Relaxed structures from a DFT study of an ordered monolayer of the carboxylic acid C13H10O2 (R-COOH → RCOO* + ½ H2, R = biphenyl-4-yl) on bare W(110)

They can include metastable forms, forms that only their symmetry keeps from distorting, and reference structures, such as a clean host or a free molecule. Many lattices were held, and may come from another functional. Learned potentials proposed many of the starting structures, and made any amorphous part.

A slab (26 C, 18 H, 4 O and 24 W atoms), relaxed in rev-vdW-DF2 with the first 12 atoms held:
72
Lattice="0 7.7436 0 -5.4756 0 0 0 0 36" pbc="T T F"
W -4.563 1.291 1
W -1.825 1.291 1
W -2.738 3.872 1
W 0 3.872 1
W -3.65 6.453 1
W -0.913 6.453 1
W -2.738 0 3.235
W 0 0 3.235
W -3.65 2.581 3.235
W -0.913 2.581 3.235
W -4.563 5.162 3.235
W -1.825 5.162 3.235
W -4.557 1.292 5.486
W -1.806 1.276 5.496
W -2.723 3.862 5.484
W -0.014 3.882 5.484
W -3.657 6.452 5.486
W -0.932 6.468 5.495
W -3.651 2.582 7.596
W -4.565 5.161 7.597
W -0.886 2.596 7.741
W -1.853 5.149 7.739
W -2.751 0.009 7.76
W -5.462 7.735 7.761
O -2.493 0.042 9.819
O -1.033 2.802 9.823
O -1.717 4.945 9.823
O -0.242 7.697 9.818
C -1.378 3.872 10.446
C -1.368 7.74 10.442
C -1.385 3.869 11.917
C -1.365 7.732 11.909
H -4.884 6.839 12.048
H -3.32 0.883 12.067
H -5.036 2.72 12.066
H -3.211 5.016 12.061
C -2.47 0.48 12.622
C -0.356 3.225 12.621
C -2.421 4.504 12.618
C -0.257 7.235 12.611
C -2.459 0.475 14.012
C -0.349 3.252 14.011
C -2.444 4.458 14.008
C -0.26 7.224 14.002
H -4.885 6.799 14.541
H -3.306 0.896 14.56
H -5.01 2.769 14.558
H -3.267 4.931 14.552
C -1.401 3.848 14.725
C -1.359 7.717 14.727
C -1.406 3.831 16.206
C -1.359 7.707 16.207
H -4.907 0.926 16.397
H -3.334 2.867 16.367
H -4.956 4.794 16.388
H -3.286 6.74 16.371
C -0.277 0.486 16.933
C -2.49 3.293 16.916
C -0.322 4.352 16.928
C -2.445 7.172 16.919
C -0.286 0.486 18.327
C -2.483 3.263 18.31
C -0.325 4.344 18.322
C -2.444 7.15 18.313
H -3.324 2.815 18.845
H -3.287 6.703 18.845
H -4.921 0.921 18.872
H -4.958 4.778 18.866
C -1.403 3.793 19.018
C -1.367 7.684 19.022
H -1.401 3.777 20.111
H -1.369 7.674 20.115

A slab (26 C, 18 H, 4 O and 24 W atoms), relaxed in rev-vdW-DF2 with the first 12 atoms held:
72
Lattice="-4.563 5.1624 0 -3.6504 -5.1624 0 0 0 36" pbc="T T F"
W -2.738 -3.872 1
W -6.388 -1.291 1
W -3.65 -1.291 1
W -0.913 -1.291 1
W -4.563 1.291 1
W -1.825 1.291 1
W -4.563 -2.581 3.235
W -1.825 -2.581 3.235
W -5.476 0 3.235
W -2.738 0 3.235
W 0 0 3.235
W -3.65 2.581 3.235
W -2.738 -3.872 5.457
W -6.407 -1.285 5.485
W -3.631 -1.296 5.485
W -0.913 -1.29 5.522
W -4.566 1.29 5.487
W -1.823 1.292 5.485
W -4.568 -2.585 7.592
W -5.47 0.005 7.593
W -3.644 -5.135 7.734
W -6.395 2.56 7.736
W -2.766 0.011 7.757
W -3.621 2.574 7.758
O -2.082 -2.391 9.815
O -2.787 -0.254 9.814
O -7.956 -0.175 9.803
O -3.647 2.836 9.806
C -2.525 -1.353 10.433
C -3.929 3.927 10.432
H -4.217 0.2 11.831
C -2.793 -1.422 11.875
C -3.802 3.943 11.892
H -2.773 2.046 11.958
H -3.883 -4.479 12.132
H -6.033 2.068 12.206
C -3.687 -0.514 12.467
C -7.982 -0.162 12.648
C -3.212 2.85 12.553
C -2.144 -2.374 12.674
C -3.902 -0.543 13.843
C -3.204 2.795 13.94
C -7.961 -0.223 14.036
C -2.329 -2.362 14.051
H -4.628 0.14 14.293
H -2.749 1.935 14.437
H -3.854 -4.578 14.615
C -3.204 -1.448 14.657
H -6.343 2.093 14.678
C -3.769 3.83 14.71
H -4.903 -2.989 16.104
C -3.376 -1.465 16.137
H -4.406 1.648 16.204
C -3.837 3.74 16.183
H -1.873 0.042 16.509
H -6.929 0.644 16.528
C -4.285 -2.347 16.736
C -4.195 2.534 16.811
C -2.603 -0.634 16.96
C -7.225 -0.302 16.99
C -4.419 -2.403 18.123
C -4.312 2.457 18.197
C -2.734 -0.692 18.348
C -7.32 -0.385 18.379
H -5.144 -3.086 18.567
H -4.61 1.512 18.659
C -3.642 -1.576 18.934
H -2.11 -0.053 18.976
H -7.103 0.498 18.985
C -4.047 3.578 18.987
H -3.743 -1.619 20.022
H -4.134 3.517 20.075

A slab (26 C, 18 H, 4 O and 24 W atoms), relaxed in rev-vdW-DF2 with the first 12 atoms held:
72
Lattice="-4.563 5.1624 0 -3.6504 -5.1624 0 0 0 36" pbc="T T F"
W -2.738 -3.872 1
W -6.388 -1.291 1
W -3.65 -1.291 1
W -0.913 -1.291 1
W -4.563 1.291 1
W -1.825 1.291 1
W -4.563 -2.581 3.235
W -1.825 -2.581 3.235
W -5.476 0 3.235
W -2.738 0 3.235
W 0 0 3.235
W -3.65 2.581 3.235
W -2.755 -3.87 5.475
W -6.378 -1.302 5.483
W -3.627 -1.304 5.492
W -0.914 -1.292 5.498
W -4.569 1.287 5.485
W -1.841 1.303 5.488
W -8.189 0.021 7.604
W -5.477 0.028 7.597
W -4.558 -2.562 7.714
W -2.725 0.009 7.731
W -3.661 2.594 7.733
W -6.382 2.555 7.753
O -1.932 -2.402 9.799
O -4.875 -2.146 9.777
O -2.35 -0.192 9.802
O -3.447 2.656 9.797
C -6.005 -2.194 10.396
C -2.089 -1.292 10.426
H -4.47 -0.384 11.699
C -6.068 -1.831 11.819
C -1.956 -1.28 11.887
H -1.388 0.8 11.968
H -2.454 -3.375 12.117
H -4.08 2.013 12.211
C -5.175 -0.893 12.36
C -2.206 -2.444 12.636
C -1.623 -0.092 12.553
C -3.369 2.718 12.647
C -5.194 -0.623 13.727
C -1.587 -0.054 13.942
C -2.181 -2.394 14.025
C -3.362 2.974 14.013
H -4.484 0.095 14.147
H -1.318 0.881 14.442
H -2.415 -3.298 14.595
C -6.088 -1.294 14.575
C -1.892 -1.195 14.707
H -4.071 2.461 14.667
C -6.055 -1.114 16.053
H -7.679 0.308 16.111
C -1.902 -1.123 16.182
H -2.775 0.859 16.249
H -4.439 -2.522 16.334
H -5.602 2.074 16.486
C -6.953 -0.258 16.701
C -5.15 -1.853 16.828
C -2.378 0.027 16.837
C -5.997 2.973 16.967
C -6.946 -0.138 18.091
C -5.153 -1.746 18.219
C -2.389 0.105 18.228
C -5.994 3.057 18.358
H -7.658 0.533 18.575
H -2.783 1.002 18.712
H -4.439 -2.329 18.804
C -6.05 -0.886 18.854
H -5.602 2.223 18.945
C -1.91 -0.959 18.995
H -6.051 -0.8 19.944
H -1.91 -0.895 20.086

A slab (26 C, 18 H, 4 O and 28 W atoms), relaxed in rev-vdW-DF2 with the first 14 atoms held:
76
Lattice="0 7.7436 0 -6.3882 2.5812 0 0 0 36" pbc="T T F"
W -1.825 1.291 1
W -5.476 3.872 1
W -2.738 3.872 1
W 0 3.872 1
W -3.65 6.453 1
W -0.913 6.453 1
W -4.563 9.034 1
W 0 0 3.235
W -3.65 2.581 3.235
W -0.913 2.581 3.235
W -4.563 5.162 3.235
W -1.825 5.162 3.235
W -5.476 7.744 3.235
W -2.738 7.744 3.235
W -1.81 1.271 5.485
W -5.493 3.89 5.487
W -2.719 3.861 5.491
W -0.019 3.873 5.498
W -3.65 6.453 5.482
W -0.896 6.452 5.497
W -4.58 9.044 5.488
W -3.646 2.584 7.58
W -4.574 5.173 7.612
W -2.718 7.737 7.618
W -1.863 5.179 7.743
W -5.439 7.728 7.729
W -0.003 0.022 7.782
W -0.907 2.562 7.791
O -1.173 2.844 9.838
O -1.835 4.991 9.807
O -5.394 7.927 9.797
O -5.97 10.101 9.818
C -5.54 9.045 10.422
C -1.51 3.925 10.454
C -5.127 9.131 11.825
H -5.396 3.526 11.927
C -1.498 3.962 11.917
H -2.043 6.052 12.023
H -4.698 7.019 11.996
H -0.987 1.877 12.124
C -5.122 2.628 12.485
C -4.699 7.982 12.514
C -1.761 5.165 12.597
C -1.135 2.821 12.653
C -4.741 2.708 13.818
C -4.315 8.072 13.846
C -0.96 2.904 14.028
C -1.594 5.235 13.974
H -4.702 3.684 14.312
H -4.022 7.166 14.385
H -1.73 6.193 14.482
C -4.342 9.303 14.529
H -0.675 2.011 14.591
C -1.156 4.119 14.712
H -2.243 8.082 15.753
C -3.947 1.657 15.948
H -5.463 5.589 16.041
C -0.849 4.244 16.151
C -2.83 8.702 16.438
H -5.562 2.995 16.487
H -2.539 5.519 16.608
C -6.106 6.188 16.694
C -4.67 2.468 16.841
C -1.64 5.035 17.002
C -2.434 1.083 17.769
C -5.769 6.348 18.036
H -1.546 8.294 18.121
C -4.284 2.581 18.175
C -1.308 5.186 18.348
H -4.87 5.864 18.43
C -3.159 1.896 18.643
H -4.867 3.207 18.855
C -0.175 4.559 18.87
H -1.943 5.797 18.995
H -2.846 2 19.684
H -6.296 7.271 19.921

A slab (26 C, 18 H, 4 O and 28 W atoms), relaxed in rev-vdW-DF2 with the first 14 atoms held:
76
Lattice="4.563 10.3248 0 -3.6504 2.5812 0 0 0 36" pbc="T T F"
W -1.825 1.291 1
W -2.738 3.872 1
W 0 3.872 1
W -0.913 6.453 1
W 1.825 6.453 1
W 0.913 9.034 1
W 3.65 9.034 1
W 0 0 3.235
W -0.913 2.581 3.235
W -1.825 5.162 3.235
W 0.913 5.162 3.235
W 0 7.744 3.235
W 2.738 7.744 3.235
W 1.825 10.325 3.235
W -2.731 3.871 5.459
W -0.001 3.873 5.467
W -0.909 6.448 5.464
W 1.828 6.455 5.502
W 0.906 9.031 5.504
W 3.651 9.04 5.499
W 2.735 11.61 5.5
W -0.897 2.632 7.613
W 0.871 5.132 7.616
W -1.829 5.165 7.62
W -3.613 2.623 7.743
W 2.727 7.732 7.732
W 1.832 10.34 7.738
W -0.03 7.694 7.764
O -0.241 0.293 9.784
O 2.774 7.507 9.785
O -0.336 7.906 9.817
O 2.085 10.385 9.802
C -0.708 8.981 10.424
C 3.194 10.65 10.407
H -2.968 3.971 11.828
C 3.172 11.097 11.801
C 2.674 6.372 11.862
H 2.235 8.479 11.931
H -0.669 6.826 12.111
H 1.084 10.629 12.054
C -0.248 1.335 12.4
C 2.356 7.57 12.522
C 1.979 11.023 12.536
C -0.895 7.769 12.615
C -0.313 1.816 13.704
C 1.931 11.474 13.845
C 2.213 7.604 13.898
C -1.049 7.81 13.997
H 0.584 2.24 14.165
H 1.959 8.559 14.363
H 0.981 11.439 14.386
C -1.502 1.729 14.454
H -0.919 6.881 14.558
C 2.367 6.442 14.682
H -0.287 3.955 15.457
C -1.608 2.276 15.821
C -0.928 3.451 16.189
C 2.314 6.513 16.161
H 2.487 8.681 16.263
H -1.517 6.952 16.489
H 1.599 11.061 16.525
C 2.389 7.753 16.831
C 2.123 11.987 16.777
C 2.212 5.355 16.956
C -1.094 4.005 17.458
H -0.56 4.922 17.719
C -2.601 2.214 18.046
C 2.357 7.831 18.221
C 2.192 5.431 18.348
C -1.935 3.394 18.39
H 2.404 8.811 18.703
H 1.309 12.044 18.77
H -1.539 7.093 18.934
C 2.263 6.669 18.991
H -2.074 3.836 19.379
H 2.244 6.728 20.081

A slab (26 C, 18 H, 4 O and 28 W atoms), relaxed in rev-vdW-DF2 with the first 14 atoms held:
76
Lattice="0 7.7436 0 -6.3882 2.5812 0 0 0 36" pbc="T T F"
W -1.825 1.291 1
W -5.476 3.872 1
W -2.738 3.872 1
W 0 3.872 1
W -3.65 6.453 1
W -0.913 6.453 1
W -4.563 9.034 1
W 0 0 3.235
W -3.65 2.581 3.235
W -0.913 2.581 3.235
W -4.563 5.162 3.235
W -1.825 5.162 3.235
W -5.476 7.744 3.235
W -2.738 7.744 3.235
W -1.828 1.267 5.473
W -5.472 3.884 5.476
W -2.738 3.882 5.48
W -0.004 3.879 5.521
W -0.922 6.449 5.527
W -3.664 6.454 5.505
W -4.558 9.041 5.457
W -3.662 2.581 7.598
W -0.966 2.554 7.619
W -6.348 2.578 7.706
W -4.568 5.107 7.704
W -1.873 5.144 7.72
W -5.411 7.795 7.738
W -2.72 7.764 7.781
O -0.512 5.004 9.34
O -6.033 5.405 9.287
C -5.833 6.754 9.672
O -0.164 0.117 9.752
O -2.405 7.955 9.84
C -1.256 8.08 10.404
H -3.694 5.518 10.835
C -5.371 6.868 11.077
C -4.268 6.13 11.539
H -0.578 5.623 11.647
C -1.15 0.799 11.788
H -3.17 1.564 11.884
H -5.471 2.782 11.942
C -6.089 7.652 11.99
C -2.228 1.437 12.426
C -6.319 3.227 12.466
C -3.895 6.185 12.878
H -3.013 5.627 13.211
C -5.712 7.702 13.329
C -2.085 1.893 13.733
C -6.213 3.618 13.791
C -4.608 6.975 13.802
H -6.305 8.3 14.027
H -2.92 2.394 14.23
H -5.271 3.478 14.329
C -0.899 1.658 14.451
C -4.227 7.049 15.227
H -3.69 4.96 15.398
H -4.699 9.149 15.42
H -1.291 4.096 15.629
C -0.753 2.016 15.878
C -3.765 5.918 15.921
C -4.351 8.255 15.942
C -0.985 3.321 16.338
H -0.175 7.757 16.452
C -0.326 1.041 16.795
C -3.458 5.987 17.279
C -4.014 8.334 17.292
C -0.76 3.648 17.676
H -3.148 5.082 17.805
H -4.09 9.292 17.814
H -0.889 4.68 18.008
C -3.571 7.196 17.969
C -0.134 1.362 18.137
C -0.339 2.67 18.58
H -6.207 3.167 18.841
H -3.319 7.25 19.031
H -0.161 2.932 19.625

A slab (13 C, 9 H, 2 O and 16 W atoms), relaxed in rev-vdW-DF2 with the first 8 atoms held:
40
Lattice="5.4756 0 0 -1.8252 5.1624 0 0 0 36" pbc="T T F"
W 0.913 1.291 1
W 3.65 1.291 1
W 0 3.872 1
W 2.738 3.872 1
W 0 0 3.235
W 2.738 0 3.235
W -0.913 2.581 3.235
W 1.825 2.581 3.235
W 2.745 3.865 5.44
W 0.911 1.292 5.503
W 3.649 1.282 5.51
W -0.007 3.873 5.52
W 2.717 0.052 7.7
W -0.883 2.579 7.714
W 1.898 2.663 7.666
W 3.598 5.127 7.688
O 1.289 0.189 9.362
O 0.569 2.441 9.366
C 0.259 1.103 9.614
H 2.996 3.874 10.488
C 4.941 0.845 10.841
C 2.705 4.699 11.143
H -0.624 2.915 11.459
C 4.524 1.895 11.672
C 1.887 4.451 12.235
H 1.547 3.431 12.427
C 3.705 1.635 12.772
C 3.276 0.332 13.069
H 3.423 2.461 13.433
H 0.933 1.547 13.717
C 2.398 0.042 14.224
C 1.219 0.773 14.433
H 1.82 3.611 14.991
C 0.896 4.178 15.129
C 0.384 0.486 15.512
H 4.932 1.048 15.64
C 0.072 3.906 16.22
C -1.103 4.637 16.414
H 0.351 3.117 16.922
H 3.719 4.417 17.261

A slab (13 C, 9 H, 2 O and 16 W atoms), relaxed in rev-vdW-DF2 with the first 8 atoms held:
40
Lattice="5.4756 0 0 -1.8252 5.1624 0 0 0 36" pbc="T T F"
W 0.913 1.291 1
W 3.65 1.291 1
W 0 3.872 1
W 2.738 3.872 1
W 0 0 3.235
W 2.738 0 3.235
W -0.913 2.581 3.235
W 1.825 2.581 3.235
W 3.641 1.297 5.439
W 0.919 1.289 5.522
W 0.003 3.871 5.501
W 2.739 3.882 5.512
W 2.797 0.037 7.695
W 4.479 2.503 7.656
W 1.792 2.587 7.715
W -1.794 5.109 7.702
O 0.312 2.692 9.348
O -0.326 4.967 9.384
C 0.672 4.016 9.61
H 3.61 1.152 10.627
C 1.501 4.176 10.83
C 3.854 0.258 11.207
H 1.476 2.065 11.292
C 1.861 3.047 11.578
C 4.72 0.362 12.289
H -0.362 1.352 12.528
C 2.722 3.164 12.665
C 3.275 4.398 13.049
H 2.974 2.253 13.206
H 0.926 1.469 14.001
C -1.263 4.499 14.196
C 1.151 0.561 14.561
H 4.126 2.396 14.739
C -0.932 3.374 14.977
C 2.021 0.657 15.647
H 2.446 1.629 15.908
C -0.069 3.469 16.067
C 0.508 4.693 16.408
H 0.157 2.572 16.649
H 1.19 4.769 17.258

A slab (13 C, 9 H, 2 O and 16 W atoms), relaxed in rev-vdW-DF2 with the first 8 atoms held:
40
Lattice="5.4756 0 0 -1.8252 5.1624 0 0 0 36" pbc="T T F"
W 0.913 1.291 1
W 3.65 1.291 1
W 0 3.872 1
W 2.738 3.872 1
W 0 0 3.235
W 2.738 0 3.235
W -0.913 2.581 3.235
W 1.825 2.581 3.235
W 0.896 1.305 5.499
W 3.669 1.286 5.5
W -0.015 3.89 5.482
W 2.762 3.861 5.492
W 1.807 2.57 7.603
W 0.88 5.145 7.596
W 4.553 2.591 7.801
W -1.816 5.142 7.778
O 4.973 0.114 9.789
O 4.507 2.313 9.869
C 4.513 1.144 10.414
H 1.826 3.966 11.326
C 3.837 0.924 11.696
C 1.589 4.783 12.011
H 3.804 3.003 12.29
C 3.482 1.989 12.542
C 0.825 4.555 13.148
H 0.466 3.545 13.36
C 2.723 1.747 13.683
C 2.285 0.447 14
H 2.476 2.577 14.352
H -0.035 1.68 14.687
C 1.439 0.177 15.183
C 0.263 0.911 15.404
H 0.872 3.753 15.943
C -0.049 4.322 16.091
C 4.918 0.63 16.496
H 3.99 1.192 16.632
C -0.858 4.057 17.196
C 3.444 4.787 17.399
H -0.569 3.272 17.899
H 2.801 4.57 18.256
